Relaxed structures from a DFT study of interstitial Cl at the 30° Shockley partial in Si (Fd-3m)

They can include metastable forms and reference structures, such as a clean host or a free molecule. Learned potentials proposed many of the starting structures, and made any amorphous part.

The defect in the dipole's cell (ClSi576, charge -1), relaxed in r2SCAN:
577
Lattice="20.5541 -18.8822 0.9265 19.5229 18.8822 -0.7957 0 0 15.3992" pbc="T T T"
Si 11.985 6.644 -0.264
Si 11.994 9.022 -0.31
Si 27.567 9.826 -0.27
Si 16.496 5.885 -0.153
Si 25.374 6.679 -0.195
Si 25.36 9.026 -0.192
Si 14.232 9.806 -0.196
Si 14.261 12.173 -0.172
Si 16.547 3.53 -0.09
Si 23.164 5.89 -0.141
Si 18.721 6.667 -0.131
Si 18.706 9.023 -0.139
Si 20.929 9.808 -0.139
Si 20.941 12.164 -0.103
Si 16.502 12.952 -0.107
Si 23.161 12.95 -0.131
Si 23.198 15.306 -0.059
Si 16.554 15.311 -0.023
Si 18.799 16.107 -0.004
Si 12.383 -0.415 0.148
Si 14.554 0.386 0.073
Si 12.431 -2.781 0.274
Si 10.293 -6.034 0.439
Si 10.292 -3.726 0.443
Si 30.302 -5.838 0.501
Si 8.052 -6.725 0.557
Si 5.882 -2.774 0.676
Si 32.57 -2.709 0.843
Si 5.955 -0.394 0.855
Si 3.791 0.409 0.948
Si 39.547 -0.407 1.075
Si 37.354 0.397 1.126
Si 4.068 2.764 1.17
Si 32.801 -0.363 1.268
Si 6.338 3.528 1.251
Si 6.382 5.893 1.327
Si 33.111 3.611 1.425
Si 33.134 5.951 1.476
Si 8.631 6.646 1.525
Si 30.893 2.9 1.62
Si 28.697 6.72 1.597
Si 28.689 9.058 1.627
Si 10.878 9.839 1.586
Si 28.769 -2.503 1.665
Si 9.19 -0.625 1.724
Si 28.715 -0.171 1.74
Si 10.952 2.69 1.683
Si 13.136 5.873 1.683
Si 26.497 5.908 1.721
Si 15.358 9.026 1.74
Si 24.251 9.804 1.743
Si 24.335 2.757 1.826
Si 13.175 3.512 1.764
Si 26.533 3.556 1.757
Si 19.837 5.882 1.801
Si 15.365 6.664 1.757
Si 22.053 6.668 1.787
Si 22.035 9.02 1.782
Si 17.589 9.808 1.784
Si 17.61 12.167 1.818
Si 24.256 12.151 1.775
Si 19.839 12.954 1.831
Si 24.453 0.405 1.908
Si 17.674 2.742 1.855
Si 19.889 3.528 1.855
Si 19.893 15.31 1.908
Si 22.117 16.108 1.888
Si 15.599 -0.404 2.044
Si 22.255 -0.396 1.96
Si 11.251 0.365 2.046
Si 17.801 0.39 2
Si 17.961 -16.116 2.098
Si 20.189 -15.32 2.083
Si 20.18 -3.536 2.115
Si 15.732 -2.756 2.135
Si 22.396 -2.747 2.114
Si 20.241 -12.963 2.156
Si 15.823 -12.156 2.206
Si 22.473 -12.18 2.175
Si 15.826 -9.807 2.233
Si 22.49 -9.82 2.205
Si 18.043 -9.026 2.199
Si 18.022 -6.674 2.187
Si 24.711 -6.681 2.228
Si 13.577 -5.907 2.249
Si 20.239 -5.89 2.177
Si 13.534 -3.554 2.2
Si 26.759 -3.544 2.168
Si 30.857 0.639 2.204
Si 11.389 -9.063 2.348
Si 24.724 -9.045 2.253
Si 26.949 -5.899 2.296
Si 9.175 -2.885 2.334
Si 29.203 -9.853 2.407
Si 11.38 -6.725 2.375
Si 31.465 -6.654 2.46
Si 6.945 -5.955 2.501
Si 6.966 -3.617 2.551
Si 33.712 -5.912 2.678
Si 7.26 0.363 2.705
Si 33.726 -3.552 2.772
Si 36.001 -2.774 2.837
Si 2.717 -0.406 2.865
Si 0.526 0.399 2.917
Si 36.276 -0.418 3.044
Si 34.103 0.369 3.136
Cl 30.296 -2.366 3.25
Si 7.482 2.703 3.159
Si 34.188 2.758 3.306
Si 32.026 6.718 3.419
Si 9.752 3.43 3.541
Si 29.788 3.719 3.527
Si 9.755 5.821 3.481
Si 29.784 6.028 3.534
Si 11.996 9.023 3.54
Si 11.99 6.643 3.582
Si 27.581 9.812 3.58
Si 14.315 2.73 3.727
Si 27.649 2.769 3.679
Si 16.491 5.88 3.696
Si 23.175 5.888 3.707
Si 18.716 6.666 3.719
Si 25.385 6.682 3.655
Si 18.705 9.022 3.709
Si 25.366 9.03 3.657
Si 14.235 9.805 3.657
Si 20.928 9.809 3.71
Si 14.264 12.173 3.691
Si 20.946 12.166 3.744
Si 23.168 12.953 3.716
Si 27.677 0.391 3.783
Si 21.017 2.745 3.786
Si 16.539 3.523 3.761
Si 23.224 3.536 3.754
Si 16.503 12.952 3.75
Si 16.557 15.312 3.834
Si 23.219 15.31 3.784
Si 18.795 16.107 3.846
Si 18.951 -0.397 3.916
Si 25.501 -0.382 3.879
Si 21.152 0.393 3.887
Si 21.277 -16.115 4.001
Si 16.876 -15.319 4.045
Si 23.52 -15.323 4.028
Si 19.059 -2.75 4.03
Si 14.443 0.382 3.953
Si 16.916 -12.96 4.113
Si 23.579 -12.964 4.103
Si 19.138 -12.175 4.09
Si 19.149 -9.817 4.12
Si 21.374 -9.035 4.127
Si 21.356 -6.678 4.11
Si 16.909 -5.893 4.113
Si 23.583 -5.897 4.138
Si 16.853 -3.542 4.058
Si 23.526 -3.541 4.065
Si 12.422 -2.777 4.13
Si 25.742 -2.721 4.114
Si 12.231 -0.432 4.054
Si 25.823 -12.192 4.169
Si 12.511 -9.833 4.244
Si 25.846 -9.826 4.193
Si 14.717 -9.029 4.168
Si 14.699 -6.681 4.162
Si 28.088 -9.049 4.309
Si 28.084 -6.666 4.269
Si 10.248 -5.914 4.296
Si 10.23 -3.553 4.306
Si 8.049 -6.724 4.408
Si 30.365 -5.98 4.413
Si 5.921 -2.793 4.518
Si 6.133 -0.431 4.642
Si 30.92 0.61 4.676
Si 3.926 0.391 4.75
Si 30.678 -3.723 4.923
Si 32.86 -2.792 4.86
Si 39.491 -0.407 4.961
Si 37.296 0.395 5.026
Si 4.086 2.755 5.009
Si 32.971 -0.409 5.052
Si 6.35 3.515 5.085
Si 6.389 5.883 5.169
Si 33.132 3.614 5.251
Si 33.14 5.952 5.321
Si 30.933 2.858 5.355
Si 8.636 6.639 5.37
Si 10.923 2.675 5.548
Si 13.126 5.862 5.536
Si 28.693 6.725 5.495
Si 28.688 9.061 5.5
Si 10.895 9.788 5.467
Si 28.981 -0.375 5.647
Si 13.158 3.496 5.617
Si 26.534 3.548 5.605
Si 19.838 5.883 5.647
Si 26.495 5.902 5.572
Si 15.359 6.654 5.607
Si 22.054 6.668 5.632
Si 15.358 9.016 5.591
Si 22.034 9.019 5.629
Si 17.59 9.802 5.633
Si 24.249 9.802 5.591
Si 24.25 12.149 5.628
Si 17.678 2.743 5.701
Si 24.334 2.752 5.685
Si 19.892 3.53 5.7
Si 17.617 12.161 5.668
Si 19.845 12.953 5.679
Si 22.128 16.109 5.728
Si 15.63 -0.405 5.849
Si 22.241 -0.4 5.839
Si 17.824 0.392 5.821
Si 24.434 0.4 5.812
Si 19.902 15.31 5.753
Si 20.182 -15.319 5.939
Si 17.952 -16.117 5.956
Si 20.238 -12.962 6.009
Si 22.469 -12.176 6.028
Si 18.043 -9.026 6.05
Si 18.02 -6.674 6.04
Si 20.237 -5.892 6.029
Si 13.539 -3.558 6.047
Si 20.177 -3.538 5.966
Si 15.736 -2.757 5.975
Si 22.391 -2.751 5.969
Si 11.095 0.346 5.994
Si 15.827 -12.155 6.051
Si 15.827 -9.807 6.083
Si 22.491 -9.817 6.055
Si 24.726 -9.039 6.106
Si 24.715 -6.676 6.08
Si 13.581 -5.91 6.091
Si 26.923 -3.527 6.065
Si 11.389 -9.067 6.172
Si 11.383 -6.73 6.175
Si 26.951 -5.89 6.166
Si 29.206 -9.863 6.264
Si 9.147 -2.873 6.311
Si 29.147 -2.688 6.294
Si 31.486 -6.726 6.392
Si 6.938 -5.958 6.355
Si 6.947 -3.622 6.429
Si 33.731 -5.935 6.562
Si 36.102 -2.767 6.746
Si 2.778 -0.404 6.662
Si 0.584 0.399 6.728
Si 7.093 0.391 6.658
Si 33.898 -3.58 6.763
Si 36.159 -0.395 6.947
Si 9.145 -0.621 6.967
Si 33.948 0.429 7.048
Si 7.451 2.72 7.029
Si 34.162 2.79 7.165
Si 9.748 5.822 7.338
Si 32.029 6.717 7.267
Si 9.735 3.436 7.399
Si 29.846 3.543 7.356
Si 29.829 5.906 7.372
Si 11.991 6.625 7.443
Si 12.008 8.995 7.412
Si 27.566 9.827 7.428
Si 27.654 2.764 7.519
Si 16.496 5.884 7.546
Si 25.375 6.675 7.501
Si 25.36 9.024 7.504
Si 14.245 9.785 7.516
Si 27.838 0.416 7.586
Si 14.327 2.731 7.573
Si 21.009 2.743 7.635
Si 16.545 3.529 7.608
Si 23.216 3.537 7.603
Si 23.165 5.888 7.557
Si 18.719 6.668 7.567
Si 18.705 9.023 7.561
Si 20.928 9.809 7.56
Si 14.283 12.147 7.556
Si 20.941 12.164 7.597
Si 16.52 12.943 7.604
Si 23.159 12.953 7.567
Si 23.197 15.308 7.64
Si 25.625 -0.395 7.702
Si 21.113 0.39 7.744
Si 16.627 15.3 7.716
Si 18.846 16.106 7.714
Si 21.29 -16.115 7.844
Si 12.381 -0.415 7.846
Si 18.91 -0.399 7.774
Si 14.551 0.385 7.77
Si 16.866 -15.315 7.901
Si 23.532 -15.325 7.868
Si 23.585 -12.966 7.947
Si 19.135 -12.174 7.942
Si 16.843 -3.54 7.909
Si 23.53 -3.537 7.908
Si 19.049 -2.751 7.879
Si 25.754 -2.741 7.943
Si 16.912 -12.958 7.965
Si 25.828 -12.198 8.014
Si 19.15 -9.817 7.97
Si 25.849 -9.829 8.04
Si 14.71 -9.034 8.018
Si 21.375 -9.033 7.977
Si 14.688 -6.684 8.014
Si 21.359 -6.676 7.959
Si 16.899 -5.893 7.963
Si 23.584 -5.894 7.987
Si 12.427 -2.781 7.971
Si 12.495 -9.818 8.093
Si 28.092 -6.671 8.117
Si 10.291 -6.034 8.137
Si 10.288 -3.726 8.14
Si 28.089 -9.049 8.16
Si 30.33 -5.856 8.24
Si 30.351 -3.463 8.233
Si 8.05 -6.724 8.255
Si 5.881 -2.774 8.376
Si 32.629 -2.718 8.578
Si 5.954 -0.394 8.555
Si 3.789 0.408 8.647
Si 39.556 -0.405 8.777
Si 37.365 0.404 8.831
Si 4.067 2.763 8.869
Si 32.832 -0.37 8.987
Si 6.336 3.526 8.951
Si 6.381 5.89 9.028
Si 33.114 3.612 9.128
Si 33.134 5.951 9.175
Si 8.631 6.641 9.226
Si 30.904 2.878 9.329
Si 28.696 6.72 9.291
Si 28.688 9.058 9.323
Si 10.882 9.823 9.297
Si 9.188 -0.625 9.423
Si 10.951 2.688 9.383
Si 26.536 3.551 9.446
Si 13.139 5.864 9.391
Si 26.498 5.904 9.411
Si 24.248 9.808 9.436
Si 24.338 2.751 9.523
Si 13.176 3.505 9.467
Si 19.886 3.529 9.549
Si 19.835 5.883 9.499
Si 15.369 6.656 9.462
Si 22.05 6.67 9.483
Si 15.365 9.015 9.452
Si 22.034 9.021 9.48
Si 17.594 9.802 9.489
Si 17.618 12.16 9.529
Si 24.255 12.154 9.472
Si 19.845 12.951 9.537
Si 28.83 -0.374 9.594
Si 24.464 0.398 9.608
Si 17.671 2.742 9.553
Si 19.914 15.307 9.628
Si 22.131 16.107 9.599
Si 15.595 -0.404 9.741
Si 22.262 -0.398 9.657
Si 11.249 0.364 9.745
Si 17.797 0.391 9.695
Si 17.968 -16.111 9.8
Si 20.194 -15.318 9.784
Si 20.175 -3.537 9.81
Si 15.727 -2.756 9.831
Si 22.389 -2.75 9.808
Si 20.244 -12.961 9.856
Si 15.824 -12.156 9.905
Si 22.474 -12.179 9.874
Si 15.826 -9.808 9.932
Si 22.491 -9.82 9.904
Si 18.042 -9.027 9.898
Si 18.02 -6.675 9.885
Si 24.711 -6.68 9.927
Si 13.576 -5.907 9.947
Si 20.236 -5.891 9.875
Si 13.53 -3.555 9.897
Si 26.899 -3.529 9.907
Si 30.889 0.618 9.937
Si 11.388 -9.063 10.046
Si 24.724 -9.042 9.953
Si 26.942 -5.89 10.007
Si 9.174 -2.885 10.033
Si 29.118 -2.694 10.024
Si 29.205 -9.86 10.112
Si 11.379 -6.725 10.073
Si 31.46 -6.68 10.19
Si 6.944 -5.954 10.2
Si 6.965 -3.616 10.251
Si 33.706 -5.914 10.381
Si 7.258 0.362 10.404
Si 33.763 -3.548 10.478
Si 36.03 -2.774 10.541
Si 2.72 -0.405 10.568
Si 0.53 0.401 10.621
Si 36.292 -0.416 10.748
Si 34.127 0.389 10.837
Si 7.481 2.703 10.859
Si 34.199 2.77 11.005
Si 32.026 6.72 11.118
Si 9.752 3.428 11.242
Si 29.784 3.723 11.216
Si 9.755 5.819 11.183
Si 29.785 6.031 11.228
Si 11.996 9.018 11.247
Si 11.991 6.64 11.287
Si 25.378 6.695 11.336
Si 25.363 9.04 11.347
Si 27.581 9.815 11.275
Si 14.316 2.728 11.43
Si 27.639 2.787 11.37
Si 23.216 3.539 11.443
Si 16.493 5.877 11.4
Si 23.171 5.891 11.402
Si 18.717 6.663 11.421
Si 18.708 9.019 11.413
Si 14.232 9.807 11.359
Si 20.93 9.807 11.412
Si 14.256 12.177 11.391
Si 20.95 12.164 11.448
Si 23.172 12.952 11.418
Si 27.676 0.42 11.472
Si 21.011 2.746 11.48
Si 16.54 3.521 11.463
Si 16.498 12.952 11.451
Si 16.553 15.312 11.541
Si 23.227 15.308 11.493
Si 18.944 -0.396 11.609
Si 25.508 -0.391 11.576
Si 21.143 0.394 11.575
Si 18.794 16.107 11.554
Si 21.279 -16.114 11.703
Si 16.884 -15.311 11.747
Si 23.522 -15.322 11.728
Si 19.049 -2.749 11.721
Si 14.443 0.381 11.653
Si 16.92 -12.955 11.813
Si 23.58 -12.963 11.803
Si 19.14 -12.172 11.79
Si 19.149 -9.816 11.819
Si 21.373 -9.034 11.825
Si 21.352 -6.678 11.808
Si 16.908 -5.893 11.811
Si 23.576 -5.897 11.833
Si 16.846 -3.542 11.754
Si 23.511 -3.542 11.752
Si 12.422 -2.777 11.83
Si 25.724 -2.737 11.779
Si 12.231 -0.432 11.753
Si 25.823 -12.191 11.87
Si 12.511 -9.831 11.942
Si 25.848 -9.823 11.891
Si 14.717 -9.028 11.867
Si 14.698 -6.68 11.861
Si 30.353 -3.46 11.942
Si 28.087 -9.043 12.007
Si 28.092 -6.664 11.953
Si 10.249 -5.913 11.995
Si 10.231 -3.552 12.006
Si 8.049 -6.722 12.106
Si 30.329 -5.846 12.062
Si 5.927 -2.793 12.223
Si 6.135 -0.431 12.344
Si 32.628 -2.732 12.38
Si 30.927 0.62 12.388
Si 3.927 0.392 12.453
Si 32.974 -0.398 12.726
Si 39.495 -0.407 12.665
Si 37.302 0.397 12.73
Si 4.087 2.755 12.71
Si 6.351 3.516 12.785
Si 33.128 3.618 12.947
Si 6.39 5.885 12.868
Si 30.926 2.872 13.047
Si 33.139 5.955 13.02
Si 8.635 6.643 13.07
Si 10.876 9.833 13.141
Si 10.924 2.676 13.25
Si 13.127 5.862 13.239
Si 28.691 6.732 13.187
Si 28.688 9.067 13.197
Si 28.958 -0.332 13.32
Si 13.159 3.496 13.32
Si 26.503 3.601 13.266
Si 19.839 5.882 13.349
Si 26.482 5.94 13.256
Si 15.359 6.656 13.309
Si 22.055 6.667 13.331
Si 15.356 9.019 13.291
Si 22.036 9.018 13.33
Si 17.589 9.803 13.334
Si 24.251 9.8 13.291
Si 24.253 12.147 13.33
Si 17.679 2.742 13.402
Si 24.321 2.763 13.375
Si 19.892 3.529 13.4
Si 17.613 12.162 13.367
Si 19.842 12.952 13.38
Si 22.126 16.108 13.432
Si 15.631 -0.405 13.549
Si 22.221 -0.396 13.527
Si 17.824 0.391 13.52
Si 24.408 0.409 13.484
Si 19.897 15.31 13.457
Si 20.184 -15.318 13.641
Si 22.365 -2.748 13.646
Si 17.955 -16.115 13.658
Si 20.238 -12.961 13.709
Si 22.469 -12.175 13.727
Si 18.043 -9.026 13.749
Si 18.018 -6.674 13.74
Si 20.235 -5.892 13.727
Si 13.54 -3.557 13.748
Si 20.159 -3.539 13.658
Si 26.892 -3.514 13.724
Si 15.737 -2.757 13.676
Si 29.119 -2.673 13.715
Si 11.097 0.346 13.695
Si 15.827 -12.153 13.751
Si 15.826 -9.805 13.783
Si 22.49 -9.816 13.754
Si 24.724 -9.037 13.802
Si 24.712 -6.674 13.772
Si 13.582 -5.909 13.791
Si 26.943 -5.88 13.842
Si 11.39 -9.064 13.872
Si 11.384 -6.728 13.875
Si 29.203 -9.859 13.956
Si 31.445 -6.667 14.028
Si 9.151 -2.873 14.013
Si 6.94 -5.96 14.055
Si 6.952 -3.623 14.132
Si 33.688 -5.902 14.234
Si 33.723 -3.534 14.33
Si 35.989 -2.766 14.396
Si 2.779 -0.405 14.364
Si 0.585 0.398 14.43
Si 7.096 0.393 14.358
Si 36.149 -0.4 14.638
Si 9.147 -0.621 14.668
Si 33.942 0.424 14.737
Si 7.453 2.722 14.729
Si 34.155 2.786 14.859
Si 29.837 3.565 15.044
Si 9.748 5.827 15.035
Si 32.031 6.723 14.966
Si 9.737 3.44 15.098
Si 29.828 5.922 15.068
Si 27.748 0.548 15.167
Si 27.616 2.865 15.176
Si 14.329 2.731 15.274
Si 21.008 2.744 15.336
Si 23.213 3.539 15.302
Si 25.585 -0.366 15.379
Si 21.109 0.391 15.443
Si 21.29 -16.115 15.545
Si 18.909 -0.399 15.474
Si 16.86 -15.317 15.6
Si 23.532 -15.325 15.569
Si 23.584 -12.966 15.646
Si 19.133 -12.174 15.641
Si 16.845 -3.539 15.611
Si 23.485 -3.535 15.584
Si 30.316 -3.456 15.644
Si 19.051 -2.751 15.581
Si 25.691 -2.724 15.58
Si 16.91 -12.959 15.664
Si 25.828 -12.198 15.713
Si 19.149 -9.817 15.67
Si 25.847 -9.829 15.737
Si 14.712 -9.031 15.718
Si 21.374 -9.034 15.676
Si 14.689 -6.682 15.714
Si 21.358 -6.677 15.659
Si 16.9 -5.892 15.664
Si 23.584 -5.892 15.682
Si 12.497 -9.813 15.793
Si 28.077 -6.67 15.792
Si 28.085 -9.047 15.853
